Relaxed structures from a DFT study of SiCl2I adsorbed on Si-terminated C49-TiSi2(021) (axes a < c < b)

They can include metastable forms and reference structures, such as a clean host or a free molecule. Learned potentials proposed many of the starting structures, and made any amorphous part.

A slab (Cl2ISi61Ti30), relaxed in rev-vdW-DF2 with the first 50 atoms held:
94
Lattice="11.7086 0 0 -1.6479 11.592 0 0 0 25" pbc="T T F"
Si 1.822 2.099 6
Si 10.859 4.418 6
Si 8.188 6.736 6
Si 5.517 9.055 6
Si 2.845 11.373 6
Si 8.806 2.053 6.371
Si 6.135 4.371 6.371
Si 3.464 6.689 6.371
Si 0.793 9.008 6.371
Si 9.83 11.326 6.371
Ti 7.108 0.096 7.026
Ti 4.437 2.414 7.026
Ti 1.766 4.732 7.026
Ti -0.906 7.051 7.026
Ti 8.132 9.369 7.026
Ti 11.299 2.226 7.299
Ti 8.627 4.544 7.299
Ti 5.956 6.863 7.299
Ti 3.285 9.181 7.299
Ti 0.614 11.499 7.299
Si 9.6 0.269 7.954
Si 6.929 2.587 7.954
Si 4.258 4.906 7.954
Si 1.586 7.224 7.954
Si -1.085 9.543 7.954
Si 4.876 0.222 8.325
Si 2.205 2.541 8.325
Si -0.466 4.859 8.325
Si 8.571 7.177 8.325
Si 5.9 9.496 8.325
Si 0.732 0.844 9.162
Si 9.77 3.162 9.162
Si 7.098 5.481 9.162
Si 4.427 7.799 9.162
Si 1.756 10.117 9.162
Si 7.717 0.797 9.533
Si 5.045 3.115 9.533
Si 2.374 5.434 9.533
Si -0.297 7.752 9.533
Si 8.74 10.07 9.533
Ti 3.347 1.158 10.188
Ti 0.676 3.477 10.188
Ti 9.713 5.795 10.188
Ti 7.042 8.114 10.188
Ti 4.371 10.432 10.188
Ti 10.209 0.97 10.46
Ti 7.538 3.289 10.46
Ti 4.866 5.607 10.46
Ti 2.195 7.926 10.46
Ti -0.476 10.244 10.46
Si 5.845 1.336 11.131
Si 3.178 3.656 11.131
Si 9.539 8.297 11.132
Si 6.866 10.611 11.131
Si 0.503 5.977 11.157
Si 1.147 1.316 11.506
Si 10.153 3.604 11.483
Si 7.507 5.958 11.508
Si 4.841 8.278 11.513
Si 2.173 10.594 11.512
Si 8.7 1.929 12.326
Si 6.03 4.262 12.32
Si 3.372 6.581 12.32
Si 0.699 8.903 12.317
Si 9.736 11.208 12.321
Si 3.936 1.818 12.795
Si 7.614 8.789 12.797
Si 4.949 11.098 12.804
Si 1.283 4.13 12.851
Si 10.274 6.488 12.861
Ti 11.247 2.142 13.308
Ti 8.551 4.483 13.309
Ti 5.913 6.806 13.333
Ti 3.24 9.129 13.341
Ti 0.564 11.45 13.328
Ti 6.462 2.046 13.611
Ti 3.786 4.362 13.619
Ti 1.139 6.712 13.611
Ti 10.153 9.002 13.618
Ti 7.482 11.321 13.612
Si -0.648 4.638 14.232
Si 4.802 0.125 14.364
Si 2.157 2.4 14.36
Si 8.441 7.111 14.37
Si 5.815 9.407 14.364
Si 8.896 2.157 14.641
Si 6.217 4.46 14.636
Si 3.568 6.782 14.631
Si 0.87 9.132 14.626
Si 9.907 11.424 14.637
Si -0.422 4.865 16.558
Cl 0.769 6.478 17.117
Cl 0.433 3.192 17.427
I 9.08 5.144 17.646

A slab (Cl2ISi61Ti30), relaxed in rev-vdW-DF2 with the first 50 atoms held:
94
Lattice="11.7086 0 0 -1.6479 11.592 0 0 0 25" pbc="T T F"
Si 1.822 2.099 6
Si 10.859 4.418 6
Si 8.188 6.736 6
Si 5.517 9.055 6
Si 2.845 11.373 6
Si 8.806 2.053 6.371
Si 6.135 4.371 6.371
Si 3.464 6.689 6.371
Si 0.793 9.008 6.371
Si 9.83 11.326 6.371
Ti 7.108 0.096 7.026
Ti 4.437 2.414 7.026
Ti 1.766 4.732 7.026
Ti -0.906 7.051 7.026
Ti 8.132 9.369 7.026
Ti 11.299 2.226 7.299
Ti 8.627 4.544 7.299
Ti 5.956 6.863 7.299
Ti 3.285 9.181 7.299
Ti 0.614 11.499 7.299
Si 9.6 0.269 7.954
Si 6.929 2.587 7.954
Si 4.258 4.906 7.954
Si 1.586 7.224 7.954
Si -1.085 9.543 7.954
Si 4.876 0.222 8.325
Si 2.205 2.541 8.325
Si -0.466 4.859 8.325
Si 8.571 7.177 8.325
Si 5.9 9.496 8.325
Si 0.732 0.844 9.162
Si 9.77 3.162 9.162
Si 7.098 5.481 9.162
Si 4.427 7.799 9.162
Si 1.756 10.117 9.162
Si 7.717 0.797 9.533
Si 5.045 3.115 9.533
Si 2.374 5.434 9.533
Si -0.297 7.752 9.533
Si 8.74 10.07 9.533
Ti 3.347 1.158 10.188
Ti 0.676 3.477 10.188
Ti 9.713 5.795 10.188
Ti 7.042 8.114 10.188
Ti 4.371 10.432 10.188
Ti 10.209 0.97 10.46
Ti 7.538 3.289 10.46
Ti 4.866 5.607 10.46
Ti 2.195 7.926 10.46
Ti -0.476 10.244 10.46
Si 5.845 1.336 11.137
Si 3.171 3.656 11.128
Si 0.506 5.987 11.139
Si 9.551 8.292 11.145
Si 6.869 10.614 11.129
Si 1.13 1.331 11.485
Si 10.188 3.628 11.504
Si 7.476 5.922 11.48
Si 4.841 8.256 11.486
Si 2.141 10.561 11.49
Si 8.714 1.925 12.314
Si 6.022 4.25 12.323
Si 3.337 6.572 12.313
Si 9.735 11.211 12.309
Si 0.777 8.982 12.607
Si 3.934 1.855 12.789
Si 1.257 4.141 12.775
Si 10.3 6.447 12.793
Si 7.616 8.813 12.805
Si 4.977 11.107 12.792
Ti 11.254 2.155 13.327
Ti 8.574 4.444 13.29
Ti 5.868 6.81 13.317
Ti 3.356 9.117 13.324
Ti 0.544 11.577 13.315
Ti 6.476 2.064 13.607
Ti 3.789 4.386 13.609
Ti 1.076 6.634 13.639
Ti 10.136 9.003 13.58
Ti 7.505 11.32 13.61
Si 8.345 6.928 14.183
Si 2.126 2.493 14.339
Si -0.565 4.667 14.297
Si 4.858 0.203 14.412
Si 5.84 9.412 14.351
Si 8.897 2.135 14.628
Si 6.224 4.49 14.634
Si 3.501 6.802 14.625
Si 9.95 11.384 14.62
Si 1.682 10.073 15.002
I -0.222 7.941 16.064
Si 9.025 7.047 16.382
Cl 9.035 5.337 17.549
Cl 8.199 8.533 17.553

A slab (Cl2ISi61Ti30), relaxed in rev-vdW-DF2 with the first 50 atoms held:
94
Lattice="11.7086 0 0 -1.6479 11.592 0 0 0 25" pbc="T T F"
Si 1.822 2.099 6
Si 10.859 4.418 6
Si 8.188 6.736 6
Si 5.517 9.055 6
Si 2.845 11.373 6
Si 8.806 2.053 6.371
Si 6.135 4.371 6.371
Si 3.464 6.689 6.371
Si 0.793 9.008 6.371
Si 9.83 11.326 6.371
Ti 7.108 0.096 7.026
Ti 4.437 2.414 7.026
Ti 1.766 4.732 7.026
Ti -0.906 7.051 7.026
Ti 8.132 9.369 7.026
Ti 11.299 2.226 7.299
Ti 8.627 4.544 7.299
Ti 5.956 6.863 7.299
Ti 3.285 9.181 7.299
Ti 0.614 11.499 7.299
Si 9.6 0.269 7.954
Si 6.929 2.587 7.954
Si 4.258 4.906 7.954
Si 1.586 7.224 7.954
Si -1.085 9.543 7.954
Si 4.876 0.222 8.325
Si 2.205 2.541 8.325
Si -0.466 4.859 8.325
Si 8.571 7.177 8.325
Si 5.9 9.496 8.325
Si 0.732 0.844 9.162
Si 9.77 3.162 9.162
Si 7.098 5.481 9.162
Si 4.427 7.799 9.162
Si 1.756 10.117 9.162
Si 7.717 0.797 9.533
Si 5.045 3.115 9.533
Si 2.374 5.434 9.533
Si -0.297 7.752 9.533
Si 8.74 10.07 9.533
Ti 3.347 1.158 10.188
Ti 0.676 3.477 10.188
Ti 9.713 5.795 10.188
Ti 7.042 8.114 10.188
Ti 4.371 10.432 10.188
Ti 10.209 0.97 10.46
Ti 7.538 3.289 10.46
Ti 4.866 5.607 10.46
Ti 2.195 7.926 10.46
Ti -0.476 10.244 10.46
Si 5.849 1.338 11.132
Si 0.502 5.979 11.132
Si 9.537 8.292 11.131
Si 6.867 10.609 11.131
Si 3.175 3.659 11.163
Si 1.116 1.286 11.484
Si 10.179 3.639 11.506
Si 7.511 5.959 11.512
Si 4.843 8.275 11.512
Si 2.17 10.59 11.506
Si 8.703 1.942 12.319
Si 6.042 4.261 12.316
Si 3.368 6.581 12.316
Si 0.698 8.889 12.319
Si 9.723 11.203 12.324
Si 10.284 6.469 12.799
Si 7.62 8.78 12.801
Si 4.957 11.092 12.799
Si 3.956 1.811 12.862
Si 1.236 4.172 12.863
Ti 11.222 2.164 13.307
Ti 8.585 4.487 13.328
Ti 5.91 6.809 13.342
Ti 3.234 9.131 13.328
Ti 0.563 11.414 13.307
Ti 6.461 2.046 13.617
Ti 3.814 4.395 13.628
Ti 1.116 6.684 13.618
Ti 10.153 9.003 13.611
Ti 7.484 11.319 13.611
Si 2.018 2.325 14.237
Si 4.83 0.085 14.371
Si -0.596 4.794 14.371
Si 8.484 7.092 14.364
Si 5.827 9.398 14.364
Si 8.893 2.142 14.635
Si 6.251 4.465 14.624
Si 3.54 6.817 14.624
Si 0.869 9.106 14.635
Si 9.92 11.43 14.637
Si 2.137 2.463 16.574
Cl 2.777 0.681 17.415
Cl 0.283 2.847 17.414
I 3.675 4.234 17.394

A slab (Cl2ISi61Ti30), relaxed in rev-vdW-DF2 with the first 50 atoms held:
94
Lattice="11.7086 0 0 -1.6479 11.592 0 0 0 25" pbc="T T F"
Si 1.822 2.099 6
Si 10.859 4.418 6
Si 8.188 6.736 6
Si 5.517 9.055 6
Si 2.845 11.373 6
Si 8.806 2.053 6.371
Si 6.135 4.371 6.371
Si 3.464 6.689 6.371
Si 0.793 9.008 6.371
Si 9.83 11.326 6.371
Ti 7.108 0.096 7.026
Ti 4.437 2.414 7.026
Ti 1.766 4.732 7.026
Ti -0.906 7.051 7.026
Ti 8.132 9.369 7.026
Ti 11.299 2.226 7.299
Ti 8.627 4.544 7.299
Ti 5.956 6.863 7.299
Ti 3.285 9.181 7.299
Ti 0.614 11.499 7.299
Si 9.6 0.269 7.954
Si 6.929 2.587 7.954
Si 4.258 4.906 7.954
Si 1.586 7.224 7.954
Si -1.085 9.543 7.954
Si 4.876 0.222 8.325
Si 2.205 2.541 8.325
Si -0.466 4.859 8.325
Si 8.571 7.177 8.325
Si 5.9 9.496 8.325
Si 0.732 0.844 9.162
Si 9.77 3.162 9.162
Si 7.098 5.481 9.162
Si 4.427 7.799 9.162
Si 1.756 10.117 9.162
Si 7.717 0.797 9.533
Si 5.045 3.115 9.533
Si 2.374 5.434 9.533
Si -0.297 7.752 9.533
Si 8.74 10.07 9.533
Ti 3.347 1.158 10.188
Ti 0.676 3.477 10.188
Ti 9.713 5.795 10.188
Ti 7.042 8.114 10.188
Ti 4.371 10.432 10.188
Ti 10.209 0.97 10.46
Ti 7.538 3.289 10.46
Ti 4.866 5.607 10.46
Ti 2.195 7.926 10.46
Ti -0.476 10.244 10.46
Si 5.852 1.333 11.125
Si 3.186 3.656 11.133
Si 0.495 5.984 11.127
Si 9.534 8.29 11.132
Si 6.863 10.604 11.134
Si 1.111 1.268 11.488
Si 10.133 3.606 11.479
Si 7.495 5.947 11.508
Si 4.845 8.273 11.508
Si 2.174 10.579 11.498
Si 8.677 1.923 12.321
Si 6.015 4.255 12.33
Si 3.374 6.579 12.315
Si 0.696 8.885 12.306
Si 9.708 11.172 12.319
Si 3.976 1.802 12.807
Si 1.264 4.188 12.782
Si 10.274 6.501 12.823
Si 7.614 8.77 12.812
Si 4.947 11.09 12.811
Ti 11.203 2.139 13.286
Ti 8.555 4.491 13.344
Ti 5.899 6.801 13.345
Ti 3.24 9.127 13.323
Ti 0.578 11.39 13.313
Ti 6.453 2.045 13.616
Ti 3.762 4.367 13.625
Ti 1.132 6.707 13.564
Ti 10.157 8.991 13.615
Ti 7.477 11.314 13.616
Si 1.951 2.232 14.059
Si -0.64 4.626 14.222
Si 4.798 0.096 14.372
Si 8.475 7.081 14.378
Si 5.814 9.396 14.366
Si 8.884 2.145 14.641
Si 6.224 4.471 14.642
Si 3.538 6.825 14.622
Si 0.876 9.094 14.625
Si 9.905 11.411 14.638
I 2.804 3.497 16.345
Si 0.283 4.529 16.353
Cl 0.597 6.289 17.401
Cl 11.048 3.243 17.674

A slab (Cl2ISi61Ti30), relaxed in rev-vdW-DF2 with the first 50 atoms held:
94
Lattice="11.7086 0 0 -1.6479 11.592 0 0 0 25" pbc="T T F"
Si 1.822 2.099 6
Si 10.859 4.418 6
Si 8.188 6.736 6
Si 5.517 9.055 6
Si 2.845 11.373 6
Si 8.806 2.053 6.371
Si 6.135 4.371 6.371
Si 3.464 6.689 6.371
Si 0.793 9.008 6.371
Si 9.83 11.326 6.371
Ti 7.108 0.096 7.026
Ti 4.437 2.414 7.026
Ti 1.766 4.732 7.026
Ti -0.906 7.051 7.026
Ti 8.132 9.369 7.026
Ti 11.299 2.226 7.299
Ti 8.627 4.544 7.299
Ti 5.956 6.863 7.299
Ti 3.285 9.181 7.299
Ti 0.614 11.499 7.299
Si 9.6 0.269 7.954
Si 6.929 2.587 7.954
Si 4.258 4.906 7.954
Si 1.586 7.224 7.954
Si -1.085 9.543 7.954
Si 4.876 0.222 8.325
Si 2.205 2.541 8.325
Si -0.466 4.859 8.325
Si 8.571 7.177 8.325
Si 5.9 9.496 8.325
Si 0.732 0.844 9.162
Si 9.77 3.162 9.162
Si 7.098 5.481 9.162
Si 4.427 7.799 9.162
Si 1.756 10.117 9.162
Si 7.717 0.797 9.533
Si 5.045 3.115 9.533
Si 2.374 5.434 9.533
Si -0.297 7.752 9.533
Si 8.74 10.07 9.533
Ti 3.347 1.158 10.188
Ti 0.676 3.477 10.188
Ti 9.713 5.795 10.188
Ti 7.042 8.114 10.188
Ti 4.371 10.432 10.188
Ti 10.209 0.97 10.46
Ti 7.538 3.289 10.46
Ti 4.866 5.607 10.46
Ti 2.195 7.926 10.46
Ti -0.476 10.244 10.46
Si 5.842 1.338 11.133
Si 3.174 3.661 11.139
Si 0.505 5.974 11.125
Si 9.542 8.29 11.135
Si 6.865 10.608 11.132
Si 1.149 1.318 11.517
Si 10.163 3.617 11.499
Si 7.506 5.96 11.517
Si 4.84 8.275 11.517
Si 2.171 10.598 11.518
Si 8.703 1.933 12.326
Si 6.031 4.261 12.321
Si 3.385 6.584 12.337
Si 0.696 8.906 12.32
Si 9.738 11.21 12.324
Si 3.933 1.819 12.806
Si 1.244 4.144 12.838
Si 10.299 6.458 12.837
Si 7.628 8.782 12.79
Si 4.948 11.106 12.805
Ti 11.25 2.151 13.333
Ti 8.557 4.489 13.338
Ti 5.904 6.814 13.341
Ti 3.245 9.132 13.336
Ti 0.566 11.435 13.349
Ti 6.458 2.051 13.613
Ti 3.774 4.385 13.61
Ti 1.163 6.698 13.594
Ti 10.159 8.995 13.617
Ti 7.481 11.316 13.612
Si 11.042 4.649 14.329
Si 5.825 9.389 14.334
Si 4.797 0.13 14.364
Si 2.145 2.42 14.35
Si 8.459 7.09 14.351
Si 8.881 2.135 14.643
Si 6.192 4.465 14.64
Si 0.9 9.083 14.639
Si 9.902 11.414 14.639
Si 3.468 6.771 14.767
Si 0.578 5.958 15.971
I 3.987 7.578 17.125
Cl 1.504 4.576 17.228
Cl -0.721 6.949 17.27

A slab (Cl2ISi61Ti30), relaxed in rev-vdW-DF2 with the first 50 atoms held:
94
Lattice="11.7086 0 0 -1.6479 11.592 0 0 0 25" pbc="T T F"
Si 1.822 2.099 6
Si 10.859 4.418 6
Si 8.188 6.736 6
Si 5.517 9.055 6
Si 2.845 11.373 6
Si 8.806 2.053 6.371
Si 6.135 4.371 6.371
Si 3.464 6.689 6.371
Si 0.793 9.008 6.371
Si 9.83 11.326 6.371
Ti 7.108 0.096 7.026
Ti 4.437 2.414 7.026
Ti 1.766 4.732 7.026
Ti -0.906 7.051 7.026
Ti 8.132 9.369 7.026
Ti 11.299 2.226 7.299
Ti 8.627 4.544 7.299
Ti 5.956 6.863 7.299
Ti 3.285 9.181 7.299
Ti 0.614 11.499 7.299
Si 9.6 0.269 7.954
Si 6.929 2.587 7.954
Si 4.258 4.906 7.954
Si 1.586 7.224 7.954
Si -1.085 9.543 7.954
Si 4.876 0.222 8.325
Si 2.205 2.541 8.325
Si -0.466 4.859 8.325
Si 8.571 7.177 8.325
Si 5.9 9.496 8.325
Si 0.732 0.844 9.162
Si 9.77 3.162 9.162
Si 7.098 5.481 9.162
Si 4.427 7.799 9.162
Si 1.756 10.117 9.162
Si 7.717 0.797 9.533
Si 5.045 3.115 9.533
Si 2.374 5.434 9.533
Si -0.297 7.752 9.533
Si 8.74 10.07 9.533
Ti 3.347 1.158 10.188
Ti 0.676 3.477 10.188
Ti 9.713 5.795 10.188
Ti 7.042 8.114 10.188
Ti 4.371 10.432 10.188
Ti 10.209 0.97 10.46
Ti 7.538 3.289 10.46
Ti 4.866 5.607 10.46
Ti 2.195 7.926 10.46
Ti -0.476 10.244 10.46
Si 5.839 1.341 11.127
Si 9.532 8.3 11.123
Si 6.863 10.607 11.141
Si 3.18 3.677 11.161
Si 0.527 5.979 11.151
Si 1.15 1.307 11.5
Si 10.151 3.593 11.473
Si 7.515 5.928 11.454
Si 4.796 8.229 11.485
Si 2.151 10.602 11.477
Si 8.693 1.92 12.318
Si 5.996 4.246 12.304
Si 0.697 8.884 12.318
Si 9.732 11.194 12.308
Si 3.423 6.652 12.677
Si 3.93 1.829 12.793
Si 10.255 6.482 12.792
Si 7.628 8.794 12.791
Si 4.95 11.134 12.778
Si 1.292 4.151 12.855
Ti 11.252 2.119 13.294
Ti 8.522 4.483 13.257
Ti 6.052 6.774 13.255
Ti 3.214 9.265 13.282
Ti 0.571 11.427 13.31
Ti 6.468 2.072 13.612
Ti 10.169 9.005 13.602
Ti 7.502 11.339 13.613
Ti 3.786 4.303 13.73
Ti 1.028 6.696 13.715
Si 10.944 4.547 14.118
Si 4.798 0.173 14.342
Si 2.077 2.313 14.296
Si 8.481 7.103 14.329
Si 5.836 9.512 14.429
Si 8.903 2.176 14.632
Si 6.242 4.498 14.608
Si 0.888 9.121 14.637
Si 9.921 11.406 14.624
Si 4.504 7.669 14.934
Si 2.55 6.814 15.806
Cl 3.352 4.769 16.306
I -0.342 5.579 16.369
Cl 2.224 7.643 17.71
